Relaxed surfaces of NaLa2Si2SBr (R3m)

Miller indices refer to the conventional cell with roughly a = 4.1 Å, c = 33.8 Å. A slab's termination, or an adsorbate's site, needn't be the most stable one. Unless it was free, the lattice is the bulk crystal's, which may come from another functional.

A (0001) slab (1 Br, 2 La, 1 Na, 1 S and 2 Si atoms), relaxed in PBEsol with the first 3 atoms held:
7
Lattice="4.1071 0 0 -2.0536 3.5569 0 0 0 24.9896" pbc="T T F"
Si 2.054 1.186 11.837
Si 0 0 11.983
La 0 2.371 14.021
Br 0 0 7.932
La 0 2.371 9.842
S 2.054 1.186 15.79
Na 0 0 17.06
